Relaxed crystal structures

KPb2Ta3O10 (P4/mmm), relaxed in r2SCAN:
{"group": "P4/mmm", "cell": {"a": 3.934, "c": 15.278}, "sites": [["K", "1a", 0, 0, 0], ["Pb", "2g", 0, 0, 0.3521], ["Ta", "1d", 0.5, 0.5, 0.5], ["Ta", "2h", 0.5, 0.5, 0.2115], ["O", "2e", 0, 0.5, 0.5], ["O", "2h", 0.5, 0.5, 0.0957], ["O", "2h", 0.5, 0.5, 0.3701], ["O", "4i", 0, 0.5, 0.2367]]}

Ca2InTa3O10 (P4/mmm), relaxed in r2SCAN:
{"group": "P4/mmm", "cell": {"a": 3.897, "c": 15.042}, "sites": [["In", "1a", 0, 0, 0], ["Ca", "2g", 0, 0, 0.3493], ["Ta", "1d", 0.5, 0.5, 0.5], ["Ta", "2h", 0.5, 0.5, 0.2174], ["O", "2e", 0, 0.5, 0.5], ["O", "2h", 0.5, 0.5, 0.099], ["O", "2h", 0.5, 0.5, 0.3702], ["O", "4i", 0, 0.5, 0.2459]]}

TlPb2Ta3O10 (P4/mmm), relaxed in r2SCAN:
{"group": "P4/mmm", "cell": {"a": 3.936, "c": 15.292}, "sites": [["Tl", "1a", 0, 0, 0], ["Pb", "2g", 0, 0, 0.3523], ["Ta", "1d", 0.5, 0.5, 0.5], ["Ta", "2h", 0.5, 0.5, 0.2123], ["O", "2e", 0, 0.5, 0.5], ["O", "2h", 0.5, 0.5, 0.0964], ["O", "2h", 0.5, 0.5, 0.3702], ["O", "4i", 0, 0.5, 0.2373]]}

KSn2Ta3O10 (P4/mmm), relaxed in r2SCAN:
{"group": "P4/mmm", "cell": {"a": 3.929, "c": 15.159}, "sites": [["K", "1a", 0, 0, 0], ["Sn", "2g", 0, 0, 0.3503], ["Ta", "1d", 0.5, 0.5, 0.5], ["Ta", "2h", 0.5, 0.5, 0.214], ["O", "2e", 0, 0.5, 0.5], ["O", "2h", 0.5, 0.5, 0.097], ["O", "2h", 0.5, 0.5, 0.3687], ["O", "4i", 0, 0.5, 0.2394]]}

Ca2AgTa3O10 (I-4m2), relaxed in r2SCAN:
{"group": "I-4m2", "cell": {"a": 3.906, "c": 29.271}, "sites": [["Ag", "2c", 0, 0.5, 0.25], ["Ca", "4e", 0, 0, 0.4226], ["Ta", "2a", 0, 0, 0], ["Ta", "4e", 0, 0, 0.1444], ["O", "4f", 0, 0.5, 0.0001], ["O", "4e", 0, 0, 0.0666], ["O", "4e", 0, 0, 0.2054], ["O", "4f", 0, 0.5, 0.1303], ["O", "4f", 0, 0.5, 0.8704]]}

InSn2Ta3O10 (P4/mmm), relaxed in r2SCAN:
{"group": "P4/mmm", "cell": {"a": 3.93, "c": 15.162}, "sites": [["In", "1a", 0, 0, 0], ["Sn", "2g", 0, 0, 0.3504], ["Ta", "1d", 0.5, 0.5, 0.5], ["Ta", "2h", 0.5, 0.5, 0.2145], ["O", "2e", 0, 0.5, 0.5], ["O", "2h", 0.5, 0.5, 0.0973], ["O", "2h", 0.5, 0.5, 0.3688], ["O", "4i", 0, 0.5, 0.2398]]}

TlPb2Ta3O10 (Cmcm), relaxed in r2SCAN:
{"group": "Cmcm", "cell": {"a": 4.006, "b": 38.305, "c": 5.751}, "sites": [["Tl", "4c", 0, 0.4625, 0.25], ["Pb", "4c", 0, 0.6144, 0.25], ["Pb", "4c", 0, 0.277, 0.25], ["Ta", "4c", 0, 0.0374, 0.25], ["Ta", "4c", 0, 0.8863, 0.25], ["Ta", "4c", 0, 0.1878, 0.25], ["O", "4c", 0, 0.5385, 0.25], ["O", "4c", 0, 0.3884, 0.25], ["O", "4c", 0, 0.681, 0.25], ["O", "4a", 0, 0, 0], ["O", "8f", 0, 0.075, 0.0082], ["O", "8f", 0, 0.1459, 0.0054], ["O", "8f", 0, 0.222, 0.0177]]}

TlPb2Ta3O10 (Pmm2), relaxed in r2SCAN:
{"group": "Pmm2", "cell": {"a": 3.932, "b": 15.433, "c": 3.96}, "sites": [["Tl", "1a", 0, 0, 0.176], ["Pb", "2g", 0, 0.3536, 0.0383], ["Ta", "1d", 0.5, 0.5, 0.499], ["Ta", "2h", 0.5, 0.2142, 0.499], ["O", "1b", 0, 0.5, 0.4581], ["O", "1d", 0.5, 0.5, -0.0241], ["O", "2h", 0.5, 0.0994, 0.4903], ["O", "2h", 0.5, 0.3717, 0.4599], ["O", "2g", 0, 0.2393, 0.4779], ["O", "2h", 0.5, 0.2383, -0.0118]]}
